Relaxed structures: P63/mmc V2AlC(0001) on P42/mnm Ti2N(110)

12 cells of V2AlC(0001) on 4 of Ti2N(110), with [5-1-40] along [1-11]; the film is strained by +1.9% and −3.9% in the plane and +0.7% along its normal. The learned potential PET-MAD placed the film on the substrate, for up to three pairs of terminations. DFT then relaxed up to 6 Å on each side of the interface, with the rest of the substrate held and the rest of the film rigid, and the same atoms of each slab alone.

The interface (24 Al, 24 C, 32 N, 64 Ti and 48 V atoms), relaxed in r2SCAN+rVV10:
192
Lattice="3.0236 6.9766 0 -9.0707 6.9766 0 0 0 40.32" pbc="T T F"
N -6.049 6.972 7.392
N -3.026 6.972 7.392
N -0.002 6.972 7.392
N 3.021 6.972 7.392
Ti -1.512 1.412 7.61
N -1.513 3.483 7.593
N 1.51 3.483 7.593
Ti -4.535 5.556 7.61
Ti -1.511 5.556 7.61
Ti 1.512 5.556 7.61
Ti -7.559 8.388 7.61
Ti -4.536 8.388 7.61
Ti -1.512 8.388 7.61
N -4.537 10.46 7.593
N -1.513 10.46 7.593
Ti -4.535 12.533 7.61
Ti -3.024 3.485 8.861
Ti 0 3.485 8.861
Ti -6.047 10.462 8.861
Ti -3.024 10.462 8.861
Ti -6.047 6.972 9.551
Ti -3.024 6.972 9.551
Ti 0 6.972 9.551
Ti -6.047 13.949 9.551
N -3.024 3.486 10.943
N -0.001 3.486 10.943
N -6.048 10.463 10.943
N -3.024 10.463 10.943
Ti -1.512 2.065 10.965
Ti -4.536 4.904 10.967
Ti -1.512 4.904 10.967
Ti 1.511 4.904 10.967
N -7.559 6.972 10.973
N -4.535 6.972 10.973
N -1.512 6.972 10.973
N 1.512 6.972 10.973
Ti -7.559 9.042 10.965
Ti -4.536 9.042 10.965
Ti -1.512 9.042 10.965
Ti -4.536 11.881 10.967
Ti 0 0 12.362
Ti -6.047 6.977 12.362
Ti -3.024 6.977 12.362
Ti 0 6.977 12.362
Ti -3.024 3.488 13.012
Ti 0 3.488 13.012
Ti -6.047 10.465 13.012
Ti -3.024 10.465 13.012
N 0 0 14.431
Ti -1.512 1.419 14.431
N -4.535 3.488 14.431
N -1.512 3.488 14.431
N 1.512 3.488 14.431
Ti -4.535 5.558 14.431
Ti -1.512 5.558 14.431
Ti 1.512 5.558 14.431
N -6.047 6.977 14.431
N -3.024 6.977 14.431
N 0 6.977 14.431
Ti -7.559 8.396 14.431
Ti -4.535 8.396 14.431
Ti -1.512 8.396 14.431
N -4.535 10.465 14.431
Ti -4.535 12.534 14.431
Ti -3.027 3.431 15.831
Ti 0 3.445 15.802
Ti -6.042 10.417 15.824
Ti -3.026 10.409 15.828
Ti 0.004 0.068 16.5
Ti -6.039 7.066 16.517
Ti -3.015 7.08 16.519
Ti -0.008 7.073 16.52
Ti -4.544 4.956 17.74
Ti -1.511 4.957 17.749
N -0.01 3.519 17.786
Ti 1.52 4.946 17.757
Ti -4.54 11.944 17.764
Ti -1.52 2.112 17.923
N -3.021 3.511 17.877
Ti -7.551 9.089 17.915
N -6.04 10.473 17.854
N -3.021 10.514 17.852
N -7.56 7.034 17.994
N -4.53 7.018 18.025
N -1.484 7.021 18.029
N 1.514 7.014 17.969
Ti -4.525 9.099 17.991
Ti -1.509 9.107 18.024
Ti -0.019 0.016 19.359
Ti -6.049 6.81 19.402
Ti 0.064 6.753 19.418
Ti -3.001 6.986 19.394
Ti 0.035 3.549 19.792
Ti -2.955 4.131 19.845
Ti -6.2 10.962 19.823
Ti -3.043 10.78 19.858
V -1.271 1.273 21.719
V 1.525 5.333 21.764
V -7.98 6.41 21.811
V -3.053 8.806 21.826
V -7.723 9.381 21.759
V -3.592 2.987 21.899
V -1.073 4.194 21.892
V -3.331 5.893 21.913
V -0.823 7.067 21.895
V -5.485 7.669 21.914
V -5.735 4.797 22.03
V -5.173 10.53 21.971
C 0.36 1.034 22.852
C 0.614 3.947 22.92
C 0.858 6.873 22.917
C -1.92 2.774 22.961
C -1.68 5.712 23.023
C -3.916 7.457 23.049
C -1.427 8.597 23.008
C -6.188 9.199 23.007
C -5.936 12.086 22.969
C -4.149 4.516 23.103
C -6.438 6.327 23.057
C -3.623 10.352 23.101
V -0.285 2.566 24.065
V -0.016 5.501 24.111
V 2.472 6.673 24.065
V -7.144 7.841 24.119
V 0.229 8.389 24.112
V -6.872 10.743 24.11
V -2.535 4.317 24.157
V -4.837 6.083 24.198
V -2.313 7.244 24.157
V -4.59 8.98 24.177
V -2.048 10.116 24.192
V -4.35 11.921 24.183
Al -1.189 1.205 26.302
Al -3.456 2.949 26.302
Al -0.937 4.112 26.302
Al -5.724 4.693 26.302
Al 1.583 5.274 26.302
Al -3.204 5.856 26.302
Al -7.992 6.437 26.302
Al -0.685 7.019 26.302
Al -5.472 7.6 26.302
Al -2.952 8.763 26.302
Al -7.74 9.344 26.302
Al -5.22 10.507 26.302
V -0.284 2.582 28.459
V -2.552 4.326 28.459
V -0.032 5.489 28.459
V -4.819 6.07 28.459
V 2.487 6.652 28.459
V -2.3 7.233 28.459
V -7.087 7.814 28.459
V 0.22 8.396 28.459
V -4.567 8.977 28.459
V -2.048 10.14 28.459
V -6.835 10.721 28.459
V -4.316 11.884 28.459
C 0.38 1.036 29.604
C -1.887 2.78 29.604
C 0.632 3.943 29.604
C -4.155 4.524 29.604
C -1.635 5.687 29.604
C -6.423 6.268 29.604
C 0.884 6.85 29.604
C -3.903 7.431 29.604
C -1.383 8.594 29.604
C -6.171 9.175 29.604
C -3.651 10.338 29.604
C -5.919 12.082 29.604
V -1.22 1.232 30.736
V -3.488 2.976 30.736
V -0.968 4.139 30.736
V -5.755 4.72 30.736
V 1.551 5.302 30.736
V -3.236 5.883 30.736
V -8.023 6.464 30.736
V -0.716 7.046 30.736
V -5.504 7.627 30.736
V -2.984 8.79 30.736
V -7.771 9.371 30.736
V -5.252 10.534 30.736
Al -0.308 2.603 32.946
Al -2.576 4.347 32.946
Al -0.056 5.51 32.946
Al -4.844 6.091 32.946
Al 2.463 6.673 32.946
Al -2.324 7.254 32.946
Al -7.111 7.836 32.946
Al 0.196 8.417 32.946
Al -4.592 8.998 32.946
Al -2.072 10.161 32.946
Al -6.859 10.743 32.946
Al -4.34 11.905 32.946

The strained slab of P63/mmc V2AlC(0001) alone (24 Al, 24 C and 48 V atoms), relaxed in r2SCAN+rVV10:
96
Lattice="3.0236 6.9766 0 -9.0707 6.9766 0 0 0 25.6" pbc="T T F"
V -1.093 0.992 7.285
V -3.361 2.737 7.285
V -0.841 3.899 7.285
V -5.629 4.48 7.285
V 1.678 5.062 7.285
V -3.109 5.643 7.285
V -7.896 6.225 7.285
V -0.589 6.806 7.286
V -5.376 7.388 7.285
V -2.857 8.55 7.285
V -7.644 9.132 7.285
V -5.124 10.295 7.285
C -1.745 2.531 8.348
C 0.774 3.694 8.348
C -4.013 4.276 8.348
C -1.493 5.438 8.348
C -6.28 6.02 8.348
C 1.027 6.601 8.348
C -3.761 7.183 8.349
C -8.548 7.764 8.348
C -1.241 8.345 8.348
C -6.028 8.927 8.348
C -3.509 10.089 8.348
C -5.776 11.834 8.348
V -0.136 2.328 9.507
V -2.403 4.072 9.507
V 0.116 5.234 9.507
V -4.671 5.816 9.507
V 2.636 6.397 9.507
V -2.151 6.979 9.507
V -6.939 7.56 9.507
V 0.368 8.141 9.507
V -4.419 8.723 9.507
V -1.899 9.885 9.507
V -6.687 10.467 9.507
V -4.167 11.63 9.507
Al -1.036 0.949 11.677
Al -3.304 2.693 11.677
Al -0.784 3.855 11.677
Al -5.572 4.437 11.677
Al 1.735 5.018 11.677
Al -3.052 5.6 11.677
Al -7.839 6.181 11.677
Al -0.532 6.762 11.677
Al -5.32 7.344 11.677
Al -2.8 8.507 11.677
Al -7.587 9.088 11.677
Al -5.068 10.251 11.677
V -0.132 2.326 13.834
V -2.4 4.07 13.834
V 0.12 5.233 13.834
V -4.667 5.814 13.834
V 2.64 6.395 13.834
V -2.148 6.977 13.834
V -6.935 7.558 13.834
V 0.372 8.139 13.834
V -4.415 8.721 13.834
V -1.896 9.884 13.834
V -6.683 10.465 13.834
V -4.163 11.628 13.834
C -1.735 2.524 14.979
C 0.785 3.687 14.979
C -4.003 4.268 14.979
C -1.483 5.431 14.979
C -6.27 6.012 14.979
C 1.036 6.593 14.979
C -3.751 7.175 14.979
C -8.538 7.756 14.979
C -1.231 8.338 14.979
C -6.018 8.919 14.979
C -3.499 10.082 14.979
C -5.766 11.826 14.979
V -1.068 0.976 16.111
V -3.336 2.72 16.111
V -0.816 3.882 16.111
V -5.603 4.464 16.111
V 1.704 5.045 16.111
V -3.084 5.627 16.111
V -7.871 6.208 16.111
V -0.564 6.79 16.111
V -5.351 7.371 16.111
V -2.832 8.534 16.111
V -7.619 9.115 16.111
V -5.099 10.278 16.111
Al -0.156 2.347 18.321
Al -2.424 4.091 18.321
Al 0.096 5.254 18.321
Al -4.691 5.835 18.321
Al 2.615 6.417 18.321
Al -2.172 6.998 18.321
Al -6.959 7.579 18.321
Al 0.348 8.161 18.321
Al -4.439 8.742 18.321
Al -1.92 9.905 18.321
Al -6.707 10.486 18.321
Al -4.187 11.649 18.321

The interface (24 Al, 24 C, 32 N, 64 Ti and 48 V atoms), relaxed in r2SCAN+rVV10:
192
Lattice="3.0236 6.9766 0 -9.0707 6.9766 0 0 0 38.4" pbc="T T F"
Ti -3.028 3.486 6.524
Ti -0.004 3.486 6.524
Ti -6.051 10.463 6.524
Ti -3.028 10.463 6.524
Ti -6.048 6.971 7.041
Ti -3.025 6.971 7.041
Ti -0.001 6.971 7.041
Ti -6.048 13.948 7.041
N -7.56 6.974 8.352
N -4.536 6.974 8.352
N -1.512 6.974 8.352
N 1.511 6.974 8.352
Ti -1.511 2.069 8.481
N -3.024 3.488 8.509
N -0.001 3.488 8.509
Ti -4.536 4.905 8.487
Ti -1.512 4.905 8.487
Ti 1.511 4.905 8.487
Ti -7.558 9.046 8.481
Ti -4.535 9.046 8.481
Ti -1.511 9.046 8.481
N -6.048 10.464 8.509
N -3.024 10.464 8.509
Ti -4.536 11.881 8.487
Ti -0.001 0.003 9.842
Ti -6.048 6.979 9.842
Ti -3.024 6.979 9.842
Ti -0.001 6.979 9.842
Ti -3.024 3.489 10.53
Ti -0.001 3.489 10.53
Ti -6.048 10.465 10.53
Ti -3.024 10.465 10.53
N 0 0 11.915
Ti -1.512 1.419 11.915
N -4.535 3.488 11.915
N -1.512 3.488 11.915
N 1.512 3.488 11.915
Ti -4.535 5.558 11.915
Ti -1.512 5.558 11.915
Ti 1.512 5.558 11.915
N -6.047 6.977 11.915
N -3.024 6.977 11.915
N 0 6.977 11.915
Ti -7.559 8.396 11.915
Ti -4.535 8.396 11.915
Ti -1.512 8.396 11.915
N -4.535 10.465 11.915
Ti -4.535 12.534 11.915
Ti -3.024 3.488 13.334
Ti 0 3.488 13.334
Ti -6.047 10.465 13.334
Ti -3.024 10.465 13.334
Ti 0 0 13.984
Ti -6.047 6.977 13.984
Ti -3.024 6.977 13.984
Ti 0 6.977 13.984
Ti -1.504 2.079 15.429
N -3.02 3.497 15.428
N 0.001 3.486 15.422
Ti -4.542 4.905 15.405
Ti -1.512 4.9 15.425
Ti 1.51 4.889 15.44
N -7.541 6.971 15.374
N -4.535 6.974 15.397
N -1.528 6.981 15.37
N 1.516 6.972 15.359
Ti -7.551 9.05 15.429
Ti -4.529 9.044 15.409
Ti -1.495 9.055 15.405
N -6.043 10.455 15.437
N -3.023 10.461 15.396
Ti -4.547 11.874 15.408
Ti -0.01 6.968 16.746
Ti -6.035 6.941 16.841
Ti -9.053 6.978 16.761
Ti -3.026 7.01 16.847
Ti -2.965 3.527 17.534
Ti 0.025 3.481 17.522
Ti -6.134 10.419 17.545
Ti -3.005 10.46 17.479
Ti -1.54 1.419 18.669
Ti -4.518 5.588 18.725
Ti -1.466 5.608 18.694
Ti 1.51 5.555 18.697
Ti -7.607 8.298 18.72
Ti -4.52 8.397 18.719
Ti -1.418 8.478 18.738
N 0.033 6.962 18.768
N 2.961 6.996 18.794
N -4.535 10.397 18.82
Ti -4.626 12.425 18.761
N -4.525 3.578 18.854
N -1.504 3.494 19.017
N -6.059 6.918 19.093
N -7.562 10.417 19.148
N -2.989 7.012 19.164
V -0.062 3.586 20.477
V -0.246 0.592 20.819
V -2.551 2.464 20.814
V -4.853 4.108 20.833
V 0.156 6.575 20.803
V -4.377 10.072 20.824
V -2.425 5.442 20.942
V -4.622 7.091 20.93
V -6.63 11.675 20.917
V -6.97 6.038 20.987
V -2.211 8.156 20.982
V -6.845 8.97 20.953
C -0.951 2.232 21.876
C -0.739 5.15 21.911
C -3.247 3.965 21.964
C 1.785 6.296 21.97
C -7.757 7.521 22.041
C -0.49 8.069 21.976
C -2.763 9.791 22
C -7.572 10.402 22.045
C -4.986 11.582 22.012
C -5.469 5.704 22.1
C -5.249 8.674 22.051
C -3.036 6.872 22.171
V 0.601 2.052 23.13
V -1.597 3.762 23.06
V 0.844 4.956 23.096
V -1.352 6.687 23.148
V 1.145 7.863 23.084
V -1.126 9.597 23.12
V -5.678 13.108 23.136
V -3.9 5.469 23.186
V -6.171 7.295 23.202
V -3.672 8.449 23.185
V -5.909 10.205 23.173
V -3.405 11.32 23.159
Al -0.263 0.657 25.305
Al -2.531 2.401 25.305
Al -0.012 3.564 25.305
Al -4.799 4.146 25.305
Al -2.279 5.308 25.305
Al -7.066 5.89 25.305
Al 0.24 6.471 25.305
Al -4.547 7.053 25.305
Al -2.027 8.215 25.305
Al -6.815 8.797 25.305
Al -4.295 9.959 25.305
Al -6.563 11.704 25.305
V 0.641 2.034 27.462
V -1.627 3.779 27.462
V 0.893 4.941 27.462
V -3.894 5.523 27.462
V -1.375 6.685 27.462
V -6.162 7.267 27.462
V 1.145 7.848 27.462
V -3.643 8.43 27.462
V -1.123 9.592 27.462
V -5.91 10.174 27.462
V -3.39 11.336 27.462
V -5.658 13.081 27.462
C -0.962 2.232 28.607
C -3.23 3.977 28.607
C -0.71 5.139 28.607
C -5.498 5.721 28.607
C 1.809 6.302 28.607
C -2.978 6.884 28.607
C -7.765 7.465 28.607
C -0.458 8.046 28.607
C -5.246 8.628 28.607
C -2.726 9.79 28.607
C -7.513 10.372 28.607
C -4.994 11.535 28.607
V -0.295 0.684 29.739
V -2.563 2.429 29.739
V -0.043 3.591 29.739
V -4.83 4.173 29.739
V -2.311 5.335 29.739
V -7.098 5.917 29.739
V 0.209 6.498 29.739
V -4.579 7.08 29.739
V -2.059 8.242 29.739
V -6.846 8.824 29.739
V -4.327 9.986 29.739
V -6.594 11.731 29.739
Al 0.617 2.056 31.949
Al -1.651 3.8 31.949
Al 0.869 4.963 31.949
Al -3.919 5.544 31.949
Al -1.399 6.707 31.949
Al -6.186 7.288 31.949
Al 1.121 7.87 31.949
Al -3.667 8.451 31.949
Al -1.147 9.614 31.949
Al -5.934 10.195 31.949
Al -3.415 11.358 31.949
Al -5.682 13.102 31.949

The interface (24 Al, 24 C, 32 N, 64 Ti and 48 V atoms), relaxed in r2SCAN+rVV10:
192
Lattice="3.0236 6.9766 0 -9.0707 6.9766 0 0 0 40.32" pbc="T T F"
Ti -6.047 6.96 7.188
Ti -3.023 6.96 7.188
Ti 0 6.96 7.188
Ti -6.047 13.937 7.188
N -3.024 3.478 8.463
N 0 3.478 8.463
N -7.559 6.969 8.478
N -4.535 6.969 8.478
N -1.512 6.969 8.478
N 1.512 6.969 8.478
N -6.047 10.454 8.463
N -3.024 10.454 8.463
Ti -1.512 2.092 8.556
Ti -4.534 4.868 8.559
Ti -1.511 4.868 8.559
Ti 1.513 4.868 8.559
Ti -7.559 9.069 8.556
Ti -4.535 9.069 8.556
Ti -1.512 9.069 8.556
Ti -4.534 11.845 8.559
Ti -6.047 6.971 9.918
Ti -3.024 6.971 9.918
Ti 0 6.971 9.918
Ti -6.047 13.948 9.918
Ti -3.024 3.485 10.589
Ti 0 3.485 10.589
Ti -6.047 10.462 10.589
Ti -3.024 10.462 10.589
Ti -1.512 1.411 11.987
N -1.512 3.483 11.996
Ti -4.535 5.558 11.988
Ti -1.512 5.558 11.988
Ti 1.512 5.558 11.988
N -6.047 6.974 11.983
N -3.024 6.974 11.983
N 0 6.974 11.983
N 3.024 6.974 11.983
Ti -7.559 8.388 11.987
Ti -4.535 8.388 11.987
Ti -1.512 8.388 11.987
N -7.559 10.46 11.996
N -4.535 10.46 11.996
N -1.512 10.46 11.996
Ti -4.535 12.534 11.988
Ti -3.024 3.488 13.395
Ti 0 3.488 13.395
Ti -6.047 10.465 13.395
Ti -3.024 10.465 13.395
Ti 0 0 14.045
Ti -6.047 6.977 14.045
Ti -3.024 6.977 14.045
Ti 0 6.977 14.045
Ti -1.502 2.06 15.441
N -3.02 3.487 15.43
N -0.006 3.491 15.431
Ti -4.545 4.911 15.434
Ti -1.522 4.916 15.446
Ti 1.508 4.909 15.432
Ti -7.551 9.043 15.43
Ti -4.526 9.041 15.449
Ti -1.512 9.043 15.427
N -6.043 10.461 15.448
N -3.03 10.471 15.448
N -7.545 6.983 15.502
N -4.552 6.97 15.503
N -1.51 6.987 15.485
N 1.508 6.967 15.486
Ti -4.547 11.887 15.455
Ti -9.065 6.981 16.872
Ti -6.05 6.98 16.932
Ti -3.033 6.98 16.872
Ti -0.002 6.98 16.877
Ti -3.049 3.448 17.47
Ti 0.022 3.511 17.474
Ti -6.071 10.441 17.505
Ti -3.007 10.472 17.506
N -1.511 3.486 18.822
N -4.505 3.488 18.858
N 1.472 3.482 18.868
N -9.054 6.984 18.917
N -3.048 6.968 18.914
N -4.538 10.461 18.879
Ti -1.502 1.387 19.035
Ti -1.531 5.582 19.018
N -0.002 6.976 18.99
Ti -4.567 8.346 19.11
Ti -4.518 12.58 19.061
Ti -4.529 5.626 19.206
N -6.055 6.971 19.216
Ti -7.569 8.324 19.219
Ti 1.52 5.655 19.254
Ti -1.521 8.291 19.255
Ti -3.024 3.495 20.172
Ti -0.005 3.482 20.188
Ti -2.987 10.332 20.183
Ti -6.077 10.61 20.178
V -6.021 6.941 21.907
V -3.792 5.158 22.09
V -1.248 6.333 22.135
V 1.208 7.589 22.114
V -3.495 8.127 22.059
V -8.277 8.761 22.104
V -5.55 12.72 22.064
V 1.067 4.651 22.203
V -1.031 9.251 22.172
V -1.52 3.471 22.279
V -5.731 9.765 22.266
V -3.286 11.072 22.306
C -0.169 0.368 23.15
C -6.972 5.664 23.234
C -4.434 6.742 23.161
C -2.433 2.087 23.32
C 0.131 3.271 23.332
C -4.674 3.837 23.327
C -2.175 5.027 23.292
C 0.353 6.187 23.255
C -1.92 7.882 23.258
C -6.709 8.445 23.251
C -4.14 9.617 23.335
C -6.408 11.386 23.304
V -7.64 7.133 24.349
V -0.794 1.867 24.415
V -3.076 3.643 24.44
V -0.547 4.826 24.435
V -5.346 5.428 24.395
V 1.974 5.987 24.389
V -2.846 6.545 24.385
V -0.308 7.69 24.421
V -5.092 8.237 24.388
V -2.559 9.414 24.442
V -7.346 10.029 24.433
V -4.829 11.226 24.438
Al -1.447 3.417 26.574
Al 1.073 4.58 26.574
Al -3.715 5.161 26.574
Al -1.195 6.324 26.574
Al -5.982 6.905 26.574
Al 1.325 7.486 26.574
Al -3.463 8.068 26.574
Al -8.25 8.649 26.574
Al -0.943 9.231 26.574
Al -5.73 9.812 26.574
Al -3.211 10.975 26.574
Al -5.478 12.719 26.574
V -0.794 1.887 28.732
V -3.062 3.631 28.732
V -0.542 4.794 28.732
V -5.33 5.375 28.732
V 1.977 5.957 28.732
V -2.81 6.538 28.732
V -7.597 7.119 28.732
V -0.291 7.701 28.732
V -5.078 8.282 28.732
V -2.558 9.445 28.732
V -7.346 10.026 28.732
V -4.826 11.189 28.732
C -0.13 0.341 29.877
C -2.398 2.085 29.877
C 0.122 3.248 29.877
C -4.665 3.829 29.877
C -2.146 4.992 29.877
C -6.933 5.573 29.877
C 0.374 6.155 29.877
C -4.413 6.736 29.877
C -1.894 7.899 29.877
C -6.681 8.48 29.877
C -4.161 9.643 29.877
C -6.429 11.387 29.877
V -1.478 3.444 31.008
V 1.041 4.607 31.008
V -3.746 5.188 31.008
V -1.227 6.351 31.008
V -6.014 6.932 31.008
V 1.293 7.514 31.008
V -3.494 8.095 31.008
V -8.281 8.676 31.008
V -0.975 9.258 31.008
V -5.762 9.839 31.008
V -3.242 11.002 31.008
V -5.51 12.746 31.008
Al -0.819 1.908 33.218
Al -3.086 3.652 33.218
Al -0.567 4.815 33.218
Al -5.354 5.396 33.218
Al 1.953 5.978 33.218
Al -2.834 6.559 33.218
Al -7.622 7.141 33.218
Al -0.315 7.722 33.218
Al -5.102 8.303 33.218
Al -2.582 9.466 33.218
Al -7.37 10.048 33.218
Al -4.85 11.21 33.218
